Relaxed structures from a DFT study of interstitial H in amorphous In-Ga-Zn oxide (In:Ga:Zn = 3:1:1)

They can include metastable forms and reference structures, such as a clean host or a free molecule. Learned potentials proposed many of the starting structures, and made any amorphous part.

A periodic cell (Ga14HIn42O98Zn14, charge +1), relaxed in r2SCAN:
169
Lattice="12.9117 0 0 0 12.9117 0 0 0 12.9117" pbc="T T T"
O 0.671 3.407 0.024
O 2.481 5.435 0.037
O 10.687 3.097 0.102
O 12.277 5.954 0.247
O 10.082 7.935 0.309
O 2.149 8.249 0.486
In 12.149 1.731 0.615
O 10.94 12.753 0.686
O 8.984 5.605 0.822
O 8.039 12.442 0.771
O 4.902 8.798 0.859
In 6.101 11.277 0.869
Zn 8.564 9.034 1.045
In 3.724 6.903 1.127
O 0.858 0.526 1.221
O 3.854 11.462 1.186
O 12.064 9.564 1.29
In 7.061 1.476 1.415
In 0.91 5.208 1.446
In 3.961 0.744 1.471
Ga 7.18 6.005 1.518
In 12.788 11.579 1.479
In 9.281 3.663 1.614
O 3.064 2.738 1.715
In 10.919 6.477 1.702
O 5.357 5.768 1.862
Zn 0.863 8.609 1.883
O 5.804 0.088 2.281
O 7.426 7.708 2.41
O 9.302 10.235 2.399
In 9.562 12.434 2.351
O 8.991 1.682 2.5
O 5.875 2.903 2.517
O 10.9 4.561 2.54
O 0.181 6.958 2.678
O 2.834 5.855 2.821
In 4.155 4.149 2.891
O 7.895 4.751 2.911
In 5.58 8.738 2.895
O 1.121 10.406 2.861
O 6.494 10.574 2.971
Zn 3.003 11.073 2.956
O 12.246 1.793 3.122
In 1.549 1.989 3.103
Zn 11.008 9.652 3.062
O 11.427 11.749 3.21
O 2.909 0.188 3.27
O 0.88 4.097 3.275
O 3.622 9.227 3.344
O 10.167 7.451 3.394
Ga 6.703 3.794 3.944
Zn 8.156 10.35 3.988
Zn 6.283 12.341 4.002
In 11.881 3.697 4.085
H 9.407 4.415 4.258
In 1.357 6.088 4.318
In 8.296 7.342 4.311
O 8.367 12.307 4.347
Zn 9.119 1.956 4.395
O 3.228 2.786 4.487
In 12.155 0.159 4.615
O 11.815 9.045 4.731
O 5.226 4.588 4.772
O 7.314 2.348 4.937
Ga 11.3 7.314 4.871
In 0.724 9.963 4.901
O 9.809 3.89 4.981
O 5.665 8.218 5.025
O 1.115 0.988 5.122
O 12.197 5.751 5.061
In 3.346 0.773 5.307
O 7.573 5.791 5.396
O 1.71 7.913 5.413
In 3.67 8.793 5.379
O 5.078 12.566 5.42
O 10.441 1.09 5.535
O 8.238 9.133 5.467
O 2.568 10.648 5.571
Zn 5.707 6.33 5.722
O 12.707 11.556 5.976
O 12.35 3.075 6.145
In 3.548 4.01 6.221
O 10.011 7.221 6.229
O 1.648 5.056 6.283
In 9.222 12.491 6.338
Ga 0.817 1.991 6.647
O 3.932 6.212 6.588
Ga 7.013 2.154 6.711
In 9.007 5.159 6.709
Zn 6.587 9.063 6.842
O 10.073 10.766 6.917
In 12.584 5.058 7.01
Ga 9.594 8.93 6.957
O 2.594 2.14 7.079
Zn 10.677 2.379 7.173
O 7.566 0.389 7.278
O 5.315 1.759 7.28
In 2.149 7.067 7.431
Ga 2.525 10.656 7.434
In 5.438 12.454 7.473
O 8.029 3.399 7.556
O 6.078 7.24 7.628
O 3.388 8.99 7.581
O 3.265 12.322 7.676
O 10.757 4.333 7.767
In 11.99 10.889 7.814
O 0.109 6.886 7.859
O 5.868 10.491 7.942
O 4.567 4.178 8.098
O 8.252 9.054 8.221
O 10.057 0.948 8.315
O 0.266 1.301 8.293
Ga 4.799 6.011 8.41
O 1.006 10.216 8.368
O 11.016 8.973 8.556
O 8.74 5.794 8.67
In 2.227 0.806 8.859
Ga 5.01 2.603 8.921
In 7.384 7.376 9.246
Zn 7.402 4.259 9.29
O 3.297 6.802 9.255
In 8.039 0.684 9.385
Ga 10.143 4.716 9.518
Zn 4.036 8.678 9.476
O 5.936 12.782 9.591
In 12.19 7.445 9.674
O 11.958 11.748 9.707
In 11.623 0.973 9.818
O 6.119 5.671 9.791
O 3.719 1.8 9.903
O 6.67 2.476 9.866
In 9.56 9.77 9.895
In 6.36 10.731 10.05
O 8.351 11.539 10.209
O 11.198 3.261 10.325
O 5.849 8.716 10.344
O 0.7 6.013 10.521
In 0.827 10.584 10.485
O 2.178 12.378 10.476
O 10.877 6.052 10.591
O 8.667 8.06 10.71
O 8.786 4.328 10.826
O 2.607 9.229 10.778
O 9.444 1.078 10.984
In 4.405 0.189 11.147
O 12.562 8.862 11.168
In 2.267 7.056 11.36
O 12.779 1.023 11.56
In 12.377 4.608 11.585
Zn 5.39 5.547 11.605
Ga 9.467 2.811 11.666
O 4.979 11.133 11.71
Zn 6.235 2.683 11.829
O 10.271 10.369 11.787
O 4.706 3.813 11.866
In 9.08 6.444 11.862
O 4.332 7.119 11.929
In 9.427 12.194 12.133
Ga 1.381 0.133 12.164
Ga 5.98 8.3 12.248
O 2.937 1.112 12.477
In 2.827 3.308 12.58
O 6.915 6.653 12.554
Ga 11.364 9.116 12.556
O 1.149 11.185 12.585
O 5.604 1.024 12.719
In 3.192 10.023 12.708
O 7.188 9.701 12.798
O 7.934 2.797 12.902

A periodic cell (Ga14HIn42O98Zn14, charge +1), relaxed in HSE06:
169
Lattice="12.9117 0 0 0 12.9117 0 0 0 12.9117" pbc="T T T"
O 7.903 2.812 0.007
O 10.648 3.053 0.123
O 2.466 5.443 0.056
O 12.235 5.904 0.26
O 10.09 7.935 0.314
In 12.145 1.727 0.536
O 2.162 8.258 0.49
O 10.934 12.748 0.666
O 8.977 5.602 0.824
O 8.042 12.441 0.762
O 4.894 8.765 0.879
In 6.103 11.282 0.868
In 3.723 6.89 1.128
Zn 8.562 9.025 1.061
O 0.823 0.551 1.207
O 3.859 11.463 1.167
O 12.069 9.592 1.27
In 7.056 1.471 1.411
In 0.893 5.214 1.433
In 3.968 0.756 1.458
Ga 7.163 5.995 1.522
In 12.783 11.601 1.47
In 9.27 3.659 1.625
O 3.056 2.742 1.714
In 10.898 6.457 1.706
O 5.342 5.719 1.815
Zn 0.858 8.623 1.871
O 5.802 0.079 2.262
In 9.564 12.44 2.332
O 7.395 7.689 2.439
O 9.309 10.242 2.401
O 8.976 1.672 2.501
O 5.845 2.861 2.53
O 10.864 4.558 2.572
O 0.196 6.953 2.653
O 2.859 5.868 2.844
In 4.151 4.151 2.888
O 7.864 4.722 2.896
In 5.569 8.758 2.908
O 1.105 10.429 2.863
Zn 2.99 11.093 2.929
Zn 11.029 9.685 3.043
O 6.489 10.577 2.969
In 1.534 1.999 3.087
O 2.906 0.219 3.24
O 12.264 1.802 3.182
O 0.87 4.111 3.243
O 11.425 11.787 3.197
O 10.16 7.431 3.394
O 3.631 9.275 3.362
Ga 6.687 3.757 3.933
Zn 8.154 10.351 3.978
Zn 6.267 12.345 3.996
In 11.895 3.707 4.087
H 9.435 4.407 4.271
In 1.362 6.097 4.302
In 8.302 7.348 4.313
O 8.359 12.299 4.343
Zn 9.13 1.959 4.396
O 3.208 2.817 4.477
In 12.156 0.169 4.627
O 11.846 9.035 4.682
O 5.235 4.579 4.764
O 7.326 2.345 4.947
Ga 11.3 7.321 4.861
In 0.719 9.986 4.9
O 9.822 3.884 4.996
O 5.627 8.22 5.032
O 1.129 0.971 5.127
O 12.207 5.764 5.053
In 3.356 0.82 5.26
O 7.595 5.819 5.411
O 1.723 7.901 5.412
In 3.649 8.813 5.377
O 5.058 12.598 5.419
O 8.232 9.129 5.46
O 10.431 1.069 5.55
O 2.539 10.639 5.606
Zn 5.709 6.328 5.72
O 12.665 11.545 5.974
O 12.373 3.079 6.152
In 3.548 4.018 6.22
O 10.034 7.242 6.231
O 1.648 5.057 6.262
In 9.211 12.465 6.306
Ga 0.844 1.991 6.64
O 3.939 6.177 6.604
Ga 7.041 2.146 6.72
In 9.008 5.162 6.721
Zn 6.576 9.046 6.851
O 10.065 10.764 6.928
O 2.629 2.114 7.05
In 12.59 5.069 6.993
Ga 9.584 8.932 6.959
Zn 10.681 2.391 7.169
O 7.602 0.385 7.286
O 5.353 1.744 7.292
In 2.165 7.052 7.421
Ga 2.521 10.633 7.463
In 5.433 12.459 7.471
O 8.038 3.405 7.553
O 6.07 7.23 7.644
O 3.386 8.973 7.583
O 3.293 12.268 7.747
O 10.77 4.358 7.763
In 11.982 10.886 7.827
O 0.141 6.859 7.888
O 5.895 10.51 7.93
O 4.566 4.155 8.098
O 8.252 9.025 8.225
O 0.315 1.319 8.296
O 10.082 0.996 8.359
Ga 4.797 5.987 8.416
O 0.993 10.213 8.382
O 11.009 8.986 8.575
O 8.742 5.784 8.676
In 2.252 0.785 8.85
Ga 5.023 2.588 8.919
In 7.378 7.356 9.25
Zn 7.419 4.25 9.297
O 3.299 6.788 9.25
In 8.05 0.669 9.388
Ga 10.165 4.72 9.523
Zn 4.036 8.652 9.488
O 5.949 12.781 9.589
In 12.198 7.465 9.672
O 11.993 11.774 9.691
In 11.66 0.989 9.793
O 6.119 5.658 9.792
O 3.735 1.772 9.89
O 6.675 2.475 9.869
In 9.53 9.741 9.901
In 6.35 10.736 10.034
O 8.344 11.52 10.204
O 11.243 3.292 10.329
O 5.853 8.726 10.356
In 0.828 10.596 10.489
O 2.184 12.38 10.482
O 0.705 6.064 10.554
O 10.882 6.076 10.579
O 8.649 8.036 10.714
O 8.811 4.325 10.83
O 2.608 9.234 10.792
O 9.403 1.079 11.002
In 4.41 0.184 11.147
O 12.551 8.883 11.162
In 2.275 7.078 11.377
O 12.791 1.014 11.534
In 12.402 4.635 11.557
Zn 5.384 5.549 11.607
Ga 9.426 2.802 11.69
O 4.992 11.14 11.706
Zn 6.207 2.682 11.827
O 10.251 10.365 11.773
O 4.678 3.815 11.861
In 9.09 6.441 11.871
O 4.325 7.119 11.931
In 9.421 12.19 12.123
Ga 1.393 0.134 12.154
Ga 5.981 8.295 12.261
O 2.939 1.117 12.478
Ga 11.354 9.129 12.55
In 2.818 3.316 12.593
O 6.915 6.653 12.562
O 1.152 11.199 12.587
O 5.594 1.026 12.72
In 3.199 10.022 12.707
O 7.17 9.692 12.837
O 0.671 3.413 12.894

A periodic cell (Ga14HIn42O98Zn14, charge +1), relaxed in r2SCAN:
169
Lattice="12.9117 0 0 0 12.9117 0 0 0 12.9117" pbc="T T T"
O 0.668 3.417 0.002
O 2.465 5.449 0.036
O 10.694 3.112 0.126
O 12.23 5.921 0.28
O 10.081 7.889 0.324
O 2.138 8.264 0.472
In 12.161 1.731 0.592
O 8.061 12.415 0.75
O 10.95 12.765 0.678
O 4.896 8.793 0.836
O 8.861 5.583 0.913
In 6.085 11.262 0.851
Zn 8.589 9.07 0.991
In 3.701 6.918 1.109
O 0.857 0.523 1.203
O 3.848 11.48 1.166
In 7.099 1.416 1.328
O 12.068 9.547 1.288
In 0.896 5.192 1.448
Ga 7.106 6.098 1.433
In 3.98 0.799 1.483
In 12.793 11.572 1.461
In 9.299 3.633 1.631
O 2.997 2.778 1.71
In 10.926 6.491 1.766
O 5.345 5.768 1.859
Zn 0.869 8.613 1.887
O 5.82 0.073 2.239
In 9.577 12.444 2.349
O 5.733 2.788 2.412
O 7.426 7.703 2.42
O 9.302 10.23 2.382
O 8.968 1.679 2.506
O 10.796 4.609 2.64
O 0.166 6.963 2.672
O 2.817 5.876 2.818
O 1.138 10.412 2.846
In 4.103 4.179 2.875
In 5.571 8.726 2.869
O 6.454 10.571 2.94
Zn 3.02 11.08 2.938
O 7.776 4.493 3.032
O 12.243 1.807 3.127
In 1.518 2.019 3.122
Zn 11.014 9.65 3.064
O 11.437 11.726 3.181
O 2.923 0.206 3.254
O 0.809 4.128 3.3
O 3.62 9.213 3.334
O 10.172 7.524 3.414
H 8.111 5.012 3.808
Ga 6.515 3.421 3.934
Zn 8.115 10.378 3.925
Zn 6.278 12.385 3.984
In 11.79 3.7 4.16
In 1.32 6.085 4.319
O 8.336 12.297 4.282
Zn 9.172 2.039 4.399
In 8.311 7.561 4.374
O 3.213 2.802 4.469
In 12.189 0.116 4.593
O 11.849 9.063 4.733
O 5.26 4.489 4.781
O 7.267 2.088 4.913
Ga 11.298 7.35 4.908
In 0.773 9.943 4.89
O 5.713 8.168 4.974
O 1.132 0.968 5.117
O 12.172 5.779 5.106
O 7.704 5.823 5.221
In 3.34 0.763 5.298
O 9.925 3.602 5.314
O 1.736 7.907 5.393
In 3.713 8.757 5.367
O 5.081 12.569 5.413
O 10.467 0.942 5.463
O 8.206 9.301 5.526
O 2.62 10.63 5.558
Zn 5.796 6.265 5.657
O 12.769 11.532 5.968
O 12.437 3.088 6.184
In 3.543 4 6.223
O 9.961 7.316 6.213
In 9.181 12.448 6.246
O 1.682 5.097 6.291
O 3.996 6.22 6.53
In 9.063 5.112 6.618
Ga 0.828 1.943 6.664
Ga 7.014 2.104 6.713
Zn 6.593 9.077 6.866
O 10.101 10.806 6.942
Zn 10.572 2.472 6.965
In 12.628 5.056 7.043
Ga 9.618 8.989 7.014
O 2.615 2.119 7.066
O 7.584 0.352 7.283
O 5.314 1.738 7.288
In 2.181 7.062 7.407
Ga 2.542 10.646 7.418
O 7.906 3.467 7.476
In 5.442 12.448 7.474
O 6.164 7.209 7.556
O 3.405 8.978 7.564
O 3.282 12.306 7.679
O 10.818 4.414 7.818
In 12.018 10.936 7.81
O 0.143 6.915 7.856
O 5.846 10.484 7.953
O 4.556 4.183 8.093
O 10.05 1.123 8.304
O 0.309 1.23 8.301
O 8.257 9.094 8.259
Ga 4.834 6.023 8.351
O 1.023 10.243 8.374
O 8.737 5.778 8.597
O 11.024 8.994 8.564
In 2.264 0.791 8.867
Ga 5.026 2.612 8.913
Zn 7.408 4.278 9.24
O 3.332 6.8 9.221
In 7.425 7.367 9.224
In 8.086 0.7 9.37
Ga 10.139 4.767 9.509
Zn 4.041 8.685 9.465
O 5.965 12.787 9.591
In 12.193 7.454 9.656
O 11.925 11.762 9.716
In 11.619 1.025 9.773
O 6.125 5.691 9.757
O 3.74 1.809 9.907
O 6.691 2.501 9.851
In 9.58 9.766 9.932
In 6.391 10.739 10.044
O 8.385 11.549 10.213
O 5.861 8.719 10.312
O 11.164 3.287 10.368
O 0.699 6.02 10.52
In 0.818 10.601 10.481
O 2.21 12.375 10.495
O 10.879 6.081 10.606
O 8.692 8.027 10.713
O 8.779 4.381 10.838
O 2.605 9.232 10.764
O 9.452 1.098 10.995
In 4.421 0.188 11.144
O 12.558 8.864 11.162
In 2.258 7.076 11.343
O 12.788 1.034 11.531
Zn 5.351 5.561 11.535
Ga 9.504 2.847 11.646
In 12.372 4.628 11.583
O 4.992 11.125 11.7
Zn 6.25 2.713 11.806
O 10.24 10.33 11.85
O 4.708 3.83 11.872
In 9.076 6.416 11.9
O 4.316 7.128 11.908
In 9.464 12.205 12.116
Ga 1.391 0.148 12.162
Ga 5.961 8.321 12.206
O 2.953 1.127 12.482
O 6.893 6.68 12.509
In 2.82 3.318 12.562
Ga 11.372 9.077 12.564
O 1.142 11.19 12.572
O 5.623 1.043 12.681
In 3.176 10.044 12.693
O 7.183 9.697 12.772
O 7.95 2.819 12.898

A periodic cell (Ga14HIn42O98Zn14, charge +1), relaxed in HSE06:
169
Lattice="12.9117 0 0 0 12.9117 0 0 0 12.9117" pbc="T T T"
O 7.935 2.829 0.003
O 10.664 3.072 0.149
O 2.452 5.456 0.059
O 12.193 5.875 0.292
O 10.089 7.889 0.322
In 12.157 1.727 0.508
O 2.151 8.272 0.475
O 8.06 12.42 0.746
O 10.942 12.759 0.656
O 8.85 5.585 0.917
O 4.891 8.761 0.855
In 6.084 11.27 0.85
Zn 8.594 9.072 0.995
In 3.701 6.905 1.111
O 3.852 11.479 1.146
O 0.819 0.546 1.184
In 7.096 1.417 1.329
O 12.071 9.575 1.266
In 0.88 5.195 1.438
Ga 7.094 6.11 1.429
In 3.985 0.81 1.47
In 12.785 11.594 1.454
In 9.287 3.631 1.64
O 2.995 2.782 1.711
O 5.34 5.735 1.826
In 10.909 6.471 1.765
Zn 0.862 8.627 1.874
O 5.814 0.073 2.224
In 9.579 12.453 2.332
O 5.726 2.772 2.43
O 9.311 10.24 2.378
O 8.959 1.673 2.511
O 7.401 7.689 2.456
O 0.18 6.957 2.646
O 10.773 4.602 2.656
O 2.846 5.885 2.839
O 1.122 10.433 2.846
In 4.105 4.18 2.874
In 5.56 8.742 2.885
O 6.445 10.574 2.934
Zn 3.005 11.1 2.91
O 7.776 4.479 3.049
Zn 11.031 9.679 3.044
In 1.507 2.034 3.117
O 2.916 0.236 3.225
O 12.264 1.814 3.2
O 11.436 11.766 3.171
O 0.801 4.143 3.272
O 3.627 9.26 3.347
O 10.174 7.512 3.404
H 8.106 4.995 3.821
Ga 6.51 3.413 3.942
Zn 8.11 10.369 3.907
Zn 6.261 12.382 3.976
In 11.799 3.71 4.162
In 1.329 6.092 4.301
O 8.324 12.284 4.273
Zn 9.179 2.038 4.41
In 8.334 7.536 4.374
O 3.194 2.825 4.463
In 12.185 0.131 4.611
O 11.878 9.055 4.685
O 5.257 4.484 4.774
O 7.278 2.099 4.929
Ga 11.306 7.357 4.888
In 0.766 9.97 4.887
O 5.662 8.174 4.986
O 1.147 0.948 5.13
O 12.188 5.792 5.093
O 7.718 5.822 5.237
In 3.347 0.804 5.254
O 9.947 3.598 5.326
O 1.745 7.9 5.39
In 3.685 8.785 5.362
O 5.06 12.598 5.412
O 10.451 0.92 5.487
O 8.197 9.275 5.502
O 2.588 10.627 5.591
Zn 5.791 6.27 5.657
O 12.726 11.522 5.967
O 12.462 3.095 6.191
In 3.542 4.008 6.224
O 9.984 7.329 6.2
In 9.164 12.409 6.211
O 1.681 5.098 6.27
In 9.063 5.088 6.628
O 3.998 6.181 6.551
Ga 0.859 1.951 6.659
Ga 7.041 2.089 6.727
Zn 6.582 9.058 6.863
O 10.09 10.792 6.938
O 2.651 2.098 7.042
Zn 10.592 2.472 6.973
In 12.631 5.07 7.023
Ga 9.608 8.981 7.009
O 7.622 0.343 7.291
O 5.351 1.718 7.304
In 2.196 7.048 7.396
Ga 2.536 10.626 7.447
O 7.921 3.457 7.485
In 5.436 12.45 7.472
O 6.154 7.198 7.569
O 3.403 8.965 7.566
O 10.836 4.435 7.822
In 12.006 10.919 7.815
O 3.307 12.255 7.751
O 0.173 6.891 7.883
O 5.879 10.502 7.936
O 4.56 4.158 8.093
O 0.355 1.268 8.31
O 8.257 9.061 8.255
O 10.075 1.167 8.353
Ga 4.829 5.998 8.356
O 1.009 10.234 8.385
O 8.738 5.766 8.594
O 11.012 9.001 8.578
In 2.286 0.774 8.861
Ga 5.039 2.595 8.914
O 3.332 6.786 9.215
In 7.418 7.346 9.22
Zn 7.42 4.269 9.25
In 8.098 0.687 9.374
Ga 10.154 4.777 9.515
Zn 4.037 8.657 9.477
O 5.978 12.787 9.59
In 11.655 1.029 9.749
In 12.203 7.472 9.654
O 11.962 11.784 9.691
O 6.126 5.68 9.757
O 3.755 1.782 9.897
O 6.694 2.499 9.859
In 9.545 9.736 9.933
In 6.378 10.746 10.026
O 8.377 11.529 10.208
O 5.86 8.732 10.322
O 11.176 3.312 10.393
In 0.819 10.614 10.482
O 2.212 12.377 10.499
O 0.702 6.066 10.555
O 10.884 6.104 10.594
O 8.671 8.003 10.711
O 8.796 4.39 10.848
O 2.604 9.237 10.779
O 9.412 1.097 11.014
In 4.431 0.188 11.147
O 12.548 8.885 11.153
In 2.26 7.098 11.366
O 12.8 1.024 11.501
Zn 5.341 5.564 11.532
In 12.39 4.654 11.56
Ga 9.49 2.846 11.655
O 5.002 11.135 11.697
Zn 6.234 2.716 11.811
O 10.22 10.328 11.83
O 4.684 3.832 11.87
In 9.08 6.413 11.905
O 4.307 7.129 11.91
In 9.45 12.201 12.108
Ga 1.403 0.148 12.153
Ga 5.959 8.324 12.215
O 2.955 1.131 12.484
O 6.892 6.689 12.514
In 2.815 3.325 12.576
Ga 11.363 9.093 12.554
O 1.145 11.201 12.572
O 5.614 1.049 12.687
In 3.179 10.045 12.691
O 7.165 9.694 12.806
O 0.671 3.423 12.871

A periodic cell (Ga14HIn42O98Zn14, charge +1), relaxed in r2SCAN:
169
Lattice="12.9117 0 0 0 12.9117 0 0 0 12.9117" pbc="T T T"
O 7.92 2.83 0.048
O 10.646 3.067 0.239
O 11.952 5.394 0.287
O 10.161 7.904 0.312
O 2.139 8.269 0.429
H 11.465 4.55 0.495
In 12.126 1.683 0.606
O 10.912 12.746 0.703
O 8.987 5.62 0.838
O 4.891 8.833 0.812
O 8.018 12.458 0.791
In 6.098 11.274 0.87
Zn 8.587 9.033 1.015
In 3.68 6.922 1.096
O 0.853 0.518 1.198
O 3.838 11.471 1.172
O 12.058 9.577 1.279
In 0.942 5.103 1.422
In 3.927 0.74 1.475
In 7.035 1.489 1.465
Ga 7.147 6.045 1.486
In 12.782 11.581 1.472
O 3.037 2.763 1.713
In 9.191 3.699 1.737
In 10.881 6.519 1.804
Zn 0.854 8.624 1.823
O 5.315 5.854 1.877
O 5.768 0.093 2.295
O 0.123 6.886 2.435
O 7.43 7.736 2.383
O 9.295 10.226 2.379
In 9.536 12.44 2.385
O 5.906 2.97 2.547
O 8.952 1.692 2.56
O 10.831 4.591 2.615
O 2.767 5.825 2.764
O 1.121 10.386 2.833
In 4.163 4.157 2.888
O 7.813 4.891 2.925
In 5.558 8.699 2.85
O 6.453 10.545 2.946
Zn 2.997 11.061 2.935
O 12.255 1.781 3.136
In 1.532 2.007 3.148
Zn 10.995 9.678 3.072
O 11.425 11.729 3.196
O 2.885 0.184 3.265
O 0.795 4.092 3.277
O 3.599 9.192 3.291
O 10.11 7.481 3.464
Zn 8.119 10.25 3.948
Ga 6.714 3.878 4.012
Zn 6.259 12.298 3.994
In 11.78 3.673 4.15
In 1.306 6.07 4.272
In 8.224 7.21 4.287
O 8.305 12.212 4.304
Zn 9.147 2.073 4.443
O 3.207 2.784 4.479
In 12.177 0.122 4.61
O 11.847 9.01 4.681
O 5.17 4.617 4.775
O 7.29 2.377 4.941
Ga 11.239 7.329 4.944
In 0.74 9.939 4.874
O 12.193 5.791 5.042
O 5.645 8.184 4.988
O 1.13 0.949 5.15
In 3.346 0.762 5.303
O 9.955 3.624 5.338
O 1.709 7.899 5.343
In 3.667 8.788 5.332
O 5.077 12.56 5.424
O 10.44 0.938 5.47
O 7.532 5.7 5.452
O 8.195 9.049 5.452
O 2.584 10.646 5.531
Zn 5.692 6.334 5.756
O 12.734 11.508 5.961
O 12.435 3.077 6.173
In 3.535 4.008 6.228
O 1.661 5.09 6.243
In 9.168 12.426 6.248
O 9.997 7.2 6.301
O 3.936 6.21 6.622
Ga 0.834 1.953 6.678
Ga 7.016 2.141 6.709
In 9.058 5.062 6.684
Zn 6.572 9.061 6.84
Ga 9.544 8.919 6.948
O 10.067 10.731 6.855
Zn 10.57 2.454 6.984
In 12.608 5.061 6.992
O 2.619 2.136 7.083
O 7.574 0.364 7.257
O 5.325 1.75 7.301
In 2.157 7.082 7.399
Ga 2.512 10.662 7.396
O 3.373 8.991 7.53
In 5.445 12.451 7.477
O 8.008 3.365 7.602
O 6.073 7.266 7.645
O 3.27 12.314 7.661
O 10.843 4.387 7.843
O 0.132 6.906 7.84
In 11.975 10.886 7.787
O 5.833 10.476 7.954
O 4.556 4.179 8.116
O 8.237 9.084 8.239
O 10.056 1.075 8.308
O 0.316 1.263 8.325
O 1.002 10.221 8.349
Ga 4.805 6.012 8.423
O 11.005 8.992 8.549
O 8.738 5.758 8.656
In 2.274 0.801 8.867
Ga 5.033 2.61 8.932
O 3.314 6.842 9.247
In 7.419 7.364 9.239
Zn 7.422 4.261 9.3
In 8.089 0.738 9.354
Zn 4.089 8.726 9.4
Ga 10.163 4.726 9.533
In 12.164 7.486 9.623
O 5.954 12.796 9.587
O 11.921 11.741 9.68
In 11.617 0.995 9.773
O 6.132 5.676 9.79
O 3.736 1.824 9.93
O 6.679 2.489 9.899
In 9.565 9.793 9.897
In 6.388 10.751 10.048
O 8.372 11.573 10.198
O 5.875 8.73 10.334
O 11.238 3.248 10.361
O 0.739 6.097 10.498
In 0.826 10.602 10.457
O 2.194 12.374 10.479
O 10.946 6.051 10.584
O 8.729 8.033 10.696
O 2.647 9.267 10.732
O 8.828 4.339 10.863
O 9.433 1.117 11.02
In 4.438 0.206 11.158
O 12.561 8.87 11.153
In 12.591 4.537 11.329
In 2.339 7.118 11.288
O 12.749 0.989 11.549
Zn 5.43 5.557 11.604
O 5.01 11.153 11.714
Ga 9.459 2.829 11.753
O 10.231 10.376 11.81
Zn 6.258 2.689 11.851
O 4.739 3.837 11.903
In 9.138 6.426 11.868
O 4.356 7.112 11.927
In 9.401 12.219 12.144
Ga 1.375 0.132 12.15
Ga 5.989 8.317 12.23
O 2.938 1.104 12.474
O 6.932 6.668 12.539
Ga 11.37 9.157 12.54
In 2.871 3.292 12.557
O 1.138 11.179 12.564
O 5.596 1.054 12.745
In 3.199 10.053 12.672
O 0.717 3.371 12.823
O 7.21 9.705 12.779
O 2.425 5.453 12.887
